Relaxed structures: CdPtSn2O6

Hydrostatic pressure was applied to CdPtSn2O6. The atoms and the lattice relaxed at each pressure.

CdPtSn2O6 (Cmmm), relaxed in r2SCAN (our DFT code):
{"group": "Cmmm", "cell": {"a": 7.491, "b": 10.354, "c": 3.247}, "sites": [["Cd", "2a", 0, 0, 0], ["O", "4j", 0, 0.1639, 0.5], ["O", "8p", 0.1992, 0.3709, 0], ["Pt", "2b", 0, 0.5, 0], ["Sn", "4f", 0.25, 0.25, 0.5]]}

CdPtSn2O6 (Cmmm), relaxed in PBEsol (our DFT code):
{"group": "Cmmm", "cell": {"a": 7.496, "b": 10.337, "c": 3.253}, "sites": [["Cd", "2a", 0, 0, 0], ["O", "4j", 0, 0.1621, 0.5], ["O", "8p", 0.1984, 0.3722, 0], ["Pt", "2b", 0, 0.5, 0], ["Sn", "4f", 0.25, 0.25, 0.5]]}

CdPtSn2O6 (Cmmm), relaxed in rev-vdW-DF2 (VASP):
{"group": "Cmmm", "cell": {"a": 7.555, "b": 10.435, "c": 3.271}, "sites": [["Cd", "2a", 0, 0, 0], ["O", "4j", 0, 0.1631, 0.5], ["O", "8p", 0.1989, 0.3722, 0], ["Pt", "2b", 0, 0.5, 0], ["Sn", "4f", 0.25, 0.25, 0.5]]}

CdPtSn2O6 (Cmmm), relaxed in OFR2 (VASP):
{"group": "Cmmm", "cell": {"a": 7.503, "b": 10.363, "c": 3.255}, "sites": [["Cd", "2a", 0, 0, 0], ["O", "4j", 0, 0.163, 0.5], ["O", "8p", 0.1997, 0.372, 0], ["Pt", "2b", 0, 0.5, 0], ["Sn", "4f", 0.25, 0.25, 0.5]]}

CdPtSn2O6 (Cmmm), relaxed in HSE06 (our DFT code):
{"group": "Cmmm", "cell": {"a": 7.468, "b": 10.33, "c": 3.24}, "sites": [["Cd", "2a", 0, 0, 0], ["O", "4j", 0, 0.1631, 0.5], ["O", "8p", 0.1975, 0.3699, 0], ["Pt", "2b", 0, 0.5, 0], ["Sn", "4f", 0.25, 0.25, 0.5]]}

CdPtSn2O6 (Cmmm), relaxed in HISS (our DFT code):
{"group": "Cmmm", "cell": {"a": 7.426, "b": 10.291, "c": 3.214}, "sites": [["Cd", "2a", 0, 0, 0], ["O", "4j", 0, 0.1636, 0.5], ["O", "8p", 0.197, 0.369, 0], ["Pt", "2b", 0, 0.5, 0], ["Sn", "4f", 0.25, 0.25, 0.5]]}

CdPtSn2O6 (Cmmm), at 1.5 GPa, relaxed in r2SCAN (our DFT code):
{"group": "Cmmm", "cell": {"a": 7.474, "b": 10.325, "c": 3.236}, "sites": [["Cd", "2a", 0, 0, 0], ["O", "4j", 0, 0.1641, 0.5], ["O", "8p", 0.1997, 0.3712, 0], ["Pt", "2b", 0, 0.5, 0], ["Sn", "4f", 0.25, 0.25, 0.5]]}

CdPtSn2O6 (Cmmm), at 1.5 GPa, relaxed in PBEsol (our DFT code):
{"group": "Cmmm", "cell": {"a": 7.478, "b": 10.308, "c": 3.241}, "sites": [["Cd", "2a", 0, 0, 0], ["O", "4j", 0, 0.1623, 0.5], ["O", "8p", 0.199, 0.3724, 0], ["Pt", "2b", 0, 0.5, 0], ["Sn", "4f", 0.25, 0.25, 0.5]]}

CdPtSn2O6 (Cmmm), at 1.5 GPa, relaxed in rev-vdW-DF2 (VASP):
{"group": "Cmmm", "cell": {"a": 7.536, "b": 10.405, "c": 3.259}, "sites": [["Cd", "2a", 0, 0, 0], ["O", "4j", 0, 0.1633, 0.5], ["O", "8p", 0.1994, 0.3725, 0], ["Pt", "2b", 0, 0.5, 0], ["Sn", "4f", 0.25, 0.25, 0.5]]}

CdPtSn2O6 (Cmmm), at 1.5 GPa, relaxed in OFR2 (VASP):
{"group": "Cmmm", "cell": {"a": 7.485, "b": 10.334, "c": 3.244}, "sites": [["Cd", "2a", 0, 0, 0], ["O", "4j", 0, 0.1632, 0.5], ["O", "8p", 0.2003, 0.3724, 0], ["Pt", "2b", 0, 0.5, 0], ["Sn", "4f", 0.25, 0.25, 0.5]]}

CdPtSn2O6 (Cmmm), at 1.5 GPa, relaxed in HSE06 (our DFT code):
{"group": "Cmmm", "cell": {"a": 7.451, "b": 10.304, "c": 3.231}, "sites": [["Cd", "2a", 0, 0, 0], ["O", "4j", 0, 0.1633, 0.5], ["O", "8p", 0.198, 0.3702, 0], ["Pt", "2b", 0, 0.5, 0], ["Sn", "4f", 0.25, 0.25, 0.5]]}

CdPtSn2O6 (Cmmm), at 1.5 GPa, relaxed in HISS (our DFT code):
{"group": "Cmmm", "cell": {"a": 7.411, "b": 10.266, "c": 3.206}, "sites": [["Cd", "2a", 0, 0, 0], ["O", "4j", 0, 0.1637, 0.5], ["O", "8p", 0.1974, 0.3693, 0], ["Pt", "2b", 0, 0.5, 0], ["Sn", "4f", 0.25, 0.25, 0.5]]}

CdPtSn2O6 (Cmmm), at 3 GPa, relaxed in r2SCAN (our DFT code):
{"group": "Cmmm", "cell": {"a": 7.458, "b": 10.297, "c": 3.226}, "sites": [["Cd", "2a", 0, 0, 0], ["O", "4j", 0, 0.1642, 0.5], ["O", "8p", 0.2002, 0.3715, 0], ["Pt", "2b", 0, 0.5, 0], ["Sn", "4f", 0.25, 0.25, 0.5]]}

CdPtSn2O6 (Cmmm), at 3 GPa, relaxed in PBEsol (our DFT code):
{"group": "Cmmm", "cell": {"a": 7.461, "b": 10.281, "c": 3.23}, "sites": [["Cd", "2a", 0, 0, 0], ["O", "4j", 0, 0.1625, 0.5], ["O", "8p", 0.1996, 0.3727, 0], ["Pt", "2b", 0, 0.5, 0], ["Sn", "4f", 0.25, 0.25, 0.5]]}

CdPtSn2O6 (Cmmm), at 3 GPa, relaxed in rev-vdW-DF2 (VASP):
{"group": "Cmmm", "cell": {"a": 7.519, "b": 10.376, "c": 3.248}, "sites": [["Cd", "2a", 0, 0, 0], ["O", "4j", 0, 0.1635, 0.5], ["O", "8p", 0.2, 0.3728, 0], ["Pt", "2b", 0, 0.5, 0], ["Sn", "4f", 0.25, 0.25, 0.5]]}

CdPtSn2O6 (Cmmm), at 3 GPa, relaxed in OFR2 (VASP):
{"group": "Cmmm", "cell": {"a": 7.469, "b": 10.307, "c": 3.233}, "sites": [["Cd", "2a", 0, 0, 0], ["O", "4j", 0, 0.1635, 0.5], ["O", "8p", 0.2009, 0.3727, 0], ["Pt", "2b", 0, 0.5, 0], ["Sn", "4f", 0.25, 0.25, 0.5]]}

CdPtSn2O6 (Cmmm), at 3 GPa, relaxed in HSE06 (our DFT code):
{"group": "Cmmm", "cell": {"a": 7.435, "b": 10.278, "c": 3.221}, "sites": [["Cd", "2a", 0, 0, 0], ["O", "4j", 0, 0.1634, 0.5], ["O", "8p", 0.1985, 0.3704, 0], ["Pt", "2b", 0, 0.5, 0], ["Sn", "4f", 0.25, 0.25, 0.5]]}

CdPtSn2O6 (Cmmm), at 3 GPa, relaxed in HISS (our DFT code):
{"group": "Cmmm", "cell": {"a": 7.396, "b": 10.242, "c": 3.197}, "sites": [["Cd", "2a", 0, 0, 0], ["O", "4j", 0, 0.1638, 0.5], ["O", "8p", 0.1979, 0.3696, 0], ["Pt", "2b", 0, 0.5, 0], ["Sn", "4f", 0.25, 0.25, 0.5]]}

CdPtSn2O6 (Cmmm), at 6 GPa, relaxed in r2SCAN (our DFT code):
{"group": "Cmmm", "cell": {"a": 7.428, "b": 10.244, "c": 3.207}, "sites": [["Cd", "2a", 0, 0, 0], ["O", "4j", 0, 0.1646, 0.5], ["O", "8p", 0.2012, 0.3721, 0], ["Pt", "2b", 0, 0.5, 0], ["Sn", "4f", 0.25, 0.25, 0.5]]}

CdPtSn2O6 (Cmmm), at 6 GPa, relaxed in PBEsol (our DFT code):
{"group": "Cmmm", "cell": {"a": 7.43, "b": 10.229, "c": 3.21}, "sites": [["Cd", "2a", 0, 0, 0], ["O", "4j", 0, 0.163, 0.5], ["O", "8p", 0.2007, 0.3733, 0], ["Pt", "2b", 0, 0.5, 0], ["Sn", "4f", 0.25, 0.25, 0.5]]}

CdPtSn2O6 (Cmmm), at 6 GPa, relaxed in rev-vdW-DF2 (VASP):
{"group": "Cmmm", "cell": {"a": 7.487, "b": 10.321, "c": 3.226}, "sites": [["Cd", "2a", 0, 0, 0], ["O", "4j", 0, 0.164, 0.5], ["O", "8p", 0.2011, 0.3733, 0], ["Pt", "2b", 0, 0.5, 0], ["Sn", "4f", 0.25, 0.25, 0.5]]}

CdPtSn2O6 (Cmmm), at 6 GPa, relaxed in OFR2 (VASP):
{"group": "Cmmm", "cell": {"a": 7.439, "b": 10.254, "c": 3.211}, "sites": [["Cd", "2a", 0, 0, 0], ["O", "4j", 0, 0.1639, 0.5], ["O", "8p", 0.202, 0.3733, 0], ["Pt", "2b", 0, 0.5, 0], ["Sn", "4f", 0.25, 0.25, 0.5]]}

CdPtSn2O6 (Cmmm), at 6 GPa, relaxed in HSE06 (our DFT code):
{"group": "Cmmm", "cell": {"a": 7.406, "b": 10.228, "c": 3.203}, "sites": [["Cd", "2a", 0, 0, 0], ["O", "4j", 0, 0.1638, 0.5], ["O", "8p", 0.1995, 0.371, 0], ["Pt", "2b", 0, 0.5, 0], ["Sn", "4f", 0.25, 0.25, 0.5]]}

CdPtSn2O6 (Cmmm), at 6 GPa, relaxed in HISS (our DFT code):
{"group": "Cmmm", "cell": {"a": 7.369, "b": 10.195, "c": 3.181}, "sites": [["Cd", "2a", 0, 0, 0], ["O", "4j", 0, 0.1642, 0.5], ["O", "8p", 0.1988, 0.3701, 0], ["Pt", "2b", 0, 0.5, 0], ["Sn", "4f", 0.25, 0.25, 0.5]]}
